Relaxed structures from a DFT study of Ta(cyclo[CCHCHCHCH])Cp adsorbed on Si-terminated TaSi2(10-12)

They can include metastable forms and reference structures, such as a clean host or a free molecule. Learned potentials proposed many of the starting structures, and made any amorphous part.

A slab (C10H9Si80Ta37), relaxed in rev-vdW-DF2 with the first 60 atoms held:
136
Lattice="14.3049 0 0 -1.4219 14.2341 0 0 0 25" pbc="T T F"
Si 10.787 1.638 6
Si 6.519 2.264 6.038
Si -0.297 5.197 6
Si 9.74 5.822 6.038
Si 2.923 8.755 6
Si 12.961 9.381 6.038
Si 6.144 12.314 6
Si 1.877 12.939 6.038
Si 13.721 0.529 6.488
Si 2.636 4.087 6.488
Si 5.857 7.646 6.488
Si 9.078 11.204 6.488
Ta 8.317 0.564 6.88
Si 4.068 1.101 6.86
Ta 11.538 4.123 6.88
Si 7.289 4.66 6.86
Ta 0.454 7.681 6.88
Si 10.509 8.218 6.86
Ta 3.675 11.24 6.88
Si -0.575 11.777 6.86
Ta 0.257 3.004 7.31
Ta 3.478 6.563 7.31
Ta 6.698 10.121 7.31
Ta 9.919 13.68 7.31
Ta 1.67 0.107 7.74
Ta 4.891 3.665 7.74
Ta 8.112 7.224 7.74
Ta 11.332 10.782 7.74
Si 9.069 3.049 7.759
Si 12.289 6.607 7.759
Si 1.205 10.166 7.759
Si 4.426 13.724 7.759
Si 12.182 1.921 8.132
Si 1.098 5.48 8.132
Si 4.319 9.038 8.132
Si 7.539 12.597 8.132
Si 6.761 2.045 8.581
Si 2.493 2.671 8.62
Si 9.981 5.604 8.581
Si 5.714 6.229 8.62
Si 13.202 9.162 8.581
Si 8.935 9.788 8.62
Si 2.118 12.721 8.581
Si 12.156 13.346 8.62
Si 9.695 0.936 9.069
Si 12.915 4.494 9.069
Si 1.831 8.053 9.069
Si 5.052 11.611 9.069
Si 0.042 1.508 9.442
Si 3.263 5.067 9.442
Si 6.483 8.625 9.442
Si 9.704 12.184 9.442
Ta 4.291 0.971 9.461
Ta 7.512 4.53 9.461
Ta 10.733 8.088 9.461
Ta -0.351 11.647 9.461
Ta 10.536 3.411 9.891
Ta -0.548 6.97 9.891
Ta 2.672 10.528 9.891
Ta 5.893 14.087 9.891
Ta 11.945 0.516 10.302
Si 5.05 3.442 10.308
Ta 0.865 4.086 10.315
Si 8.261 6.997 10.305
Ta 4.087 7.621 10.326
Si 11.476 10.559 10.304
Ta 7.303 11.191 10.306
Si 0.394 14.125 10.307
Si 8.178 2.333 10.697
Si 11.393 5.888 10.699
Si 0.301 9.446 10.713
Si 3.535 13.016 10.694
Si 4.921 10.181 11.124
Si 2.726 2.445 11.207
Si 12.78 3.081 11.179
Si 5.926 6.005 11.245
Si 1.714 6.681 11.189
Si 12.357 13.13 11.243
Si 8.133 13.754 11.171
Si 9.139 9.577 11.252
Si 5.647 1.355 11.709
Si 8.869 4.921 11.718
Si 12.111 8.485 11.712
Si 1.018 12.054 11.671
Ta 0.27 1.385 12.02
Ta 3.521 4.961 12.012
Ta 6.721 8.508 12.016
Ta 9.941 12.083 12.03
Si 2.499 9.017 12.056
Si 10.403 1.925 12.199
Si 13.636 5.443 12.226
Si 5.748 12.617 12.204
Ta 3.314 0.231 12.384
Ta 6.542 3.784 12.385
Ta 9.755 7.354 12.374
Ta 12.962 10.922 12.385
Ta 7.905 0.92 12.834
Ta 11.134 4.462 12.843
Ta 3.272 11.599 12.803
Si 12.216 0.239 12.948
Si 1.222 3.626 12.924
Ta 0.096 8.032 12.934
Si 7.55 10.985 12.936
Si 4.313 7.461 13.053
Si 4.13 2.663 13.238
Si 7.334 6.229 13.235
Si 10.602 9.78 13.232
Si -0.491 13.343 13.228
Si 1.56 5.857 13.527
Si 12.043 6.849 13.531
Si 5.076 9.861 13.519
Si 12.7 2.585 13.58
Si 8.864 3.314 13.617
Si 0.847 10.553 13.633
Si 8.141 13.367 13.582
Si 4.215 13.995 13.619
Ta 2.76 9.284 14.706
C 1.3 7.625 15.016
C 1.74 6.225 15.415
C -0.046 7.72 15.503
H -0.609 8.653 15.558
H 2.788 6.041 15.682
H 3.269 12.039 16.073
C 0.658 5.657 16.213
C -0.395 6.532 16.242
H 5.36 10.334 16.22
C 3.218 10.987 16.339
C 4.318 10.085 16.408
H 0.683 4.665 16.662
H 12.947 6.355 16.721
C 3.83 8.82 16.849
C 2.047 10.283 16.777
H 1.053 10.706 16.888
H 4.426 7.922 16.991
C 2.439 8.958 17.108
H 1.786 8.174 17.483

A slab (C10H9Si80Ta37), relaxed in rev-vdW-DF2 with the first 60 atoms held:
136
Lattice="14.3049 0 0 -1.4219 14.2341 0 0 0 25" pbc="T T F"
Si 10.787 1.638 6
Si 6.519 2.264 6.038
Si -0.297 5.197 6
Si 9.74 5.822 6.038
Si 2.923 8.755 6
Si 12.961 9.381 6.038
Si 6.144 12.314 6
Si 1.877 12.939 6.038
Si 13.721 0.529 6.488
Si 2.636 4.087 6.488
Si 5.857 7.646 6.488
Si 9.078 11.204 6.488
Ta 8.317 0.564 6.88
Si 4.068 1.101 6.86
Ta 11.538 4.123 6.88
Si 7.289 4.66 6.86
Ta 0.454 7.681 6.88
Si 10.509 8.218 6.86
Ta 3.675 11.24 6.88
Si -0.575 11.777 6.86
Ta 0.257 3.004 7.31
Ta 3.478 6.563 7.31
Ta 6.698 10.121 7.31
Ta 9.919 13.68 7.31
Ta 1.67 0.107 7.74
Ta 4.891 3.665 7.74
Ta 8.112 7.224 7.74
Ta 11.332 10.782 7.74
Si 9.069 3.049 7.759
Si 12.289 6.607 7.759
Si 1.205 10.166 7.759
Si 4.426 13.724 7.759
Si 12.182 1.921 8.132
Si 1.098 5.48 8.132
Si 4.319 9.038 8.132
Si 7.539 12.597 8.132
Si 6.761 2.045 8.581
Si 2.493 2.671 8.62
Si 9.981 5.604 8.581
Si 5.714 6.229 8.62
Si 13.202 9.162 8.581
Si 8.935 9.788 8.62
Si 2.118 12.721 8.581
Si 12.156 13.346 8.62
Si 9.695 0.936 9.069
Si 12.915 4.494 9.069
Si 1.831 8.053 9.069
Si 5.052 11.611 9.069
Si 0.042 1.508 9.442
Si 3.263 5.067 9.442
Si 6.483 8.625 9.442
Si 9.704 12.184 9.442
Ta 4.291 0.971 9.461
Ta 7.512 4.53 9.461
Ta 10.733 8.088 9.461
Ta -0.351 11.647 9.461
Ta 10.536 3.411 9.891
Ta -0.548 6.97 9.891
Ta 2.672 10.528 9.891
Ta 5.893 14.087 9.891
Ta 11.954 0.521 10.317
Si 5.039 3.439 10.304
Ta 0.861 4.072 10.287
Si 8.276 7.014 10.309
Ta 4.089 7.636 10.295
Si 11.49 10.554 10.317
Ta 7.306 11.19 10.298
Si 0.398 14.121 10.315
Si 8.177 2.314 10.685
Si 11.404 5.883 10.686
Si 0.312 9.44 10.704
Si 3.534 13.004 10.697
Si 1.688 6.6 11.12
Si 12.776 3.116 11.232
Si 5.925 6.023 11.236
Si 4.914 10.2 11.166
Si 8.139 13.748 11.177
Si 2.692 2.456 11.262
Si 9.139 9.565 11.251
Si 12.368 13.13 11.252
Si 5.639 1.364 11.712
Si 8.866 4.935 11.694
Si 12.091 8.474 11.717
Si 0.997 12.036 11.712
Ta 0.272 1.412 12.035
Ta 3.518 4.965 12.018
Ta 6.718 8.529 12.029
Ta 9.947 12.074 12.029
Si 10.414 1.909 12.189
Si 13.6 5.492 12.172
Si 2.542 9.051 12.204
Si 5.758 12.588 12.204
Ta 3.314 0.229 12.389
Ta 6.511 3.81 12.38
Ta 9.776 7.337 12.383
Ta 12.979 10.905 12.388
Ta 7.899 0.878 12.812
Ta 0.035 8.022 12.84
Ta 3.259 11.585 12.836
Si 12.209 0.249 12.95
Si 1.164 3.87 12.887
Ta 11.12 4.472 12.873
Si 4.371 7.429 12.926
Si 7.592 10.914 12.941
Si 4.15 2.659 13.243
Si 7.365 6.243 13.233
Si 10.57 9.763 13.244
Si -0.501 13.348 13.242
Si 8.765 3.238 13.495
Si 1.981 6.526 13.505
Si 4.927 9.816 13.58
Si 0.99 10.437 13.62
Si 8.073 13.268 13.576
Si 4.215 13.977 13.609
Si 12.74 2.544 13.691
Si 12.106 6.774 13.764
C 9.967 3.833 14.902
H 0.402 5.645 15.127
H 10.412 1.641 15.401
H 9.496 5.957 15.541
H 0.652 2.986 15.601
C 10.368 2.671 15.745
Ta 12.057 4.216 15.665
C 9.825 4.961 15.827
C -0.056 5.084 15.937
C 0.07 3.693 16.186
C 13.427 5.659 16.96
C 10.447 3.123 17.08
C 10.133 4.511 17.127
H 13.187 6.713 17.064
C 13.605 3.385 17.34
H 13.491 2.398 17.783
C 13.059 4.606 17.839
H 10.725 2.512 17.937
H 10.151 5.134 18.019
H 12.445 4.703 18.73
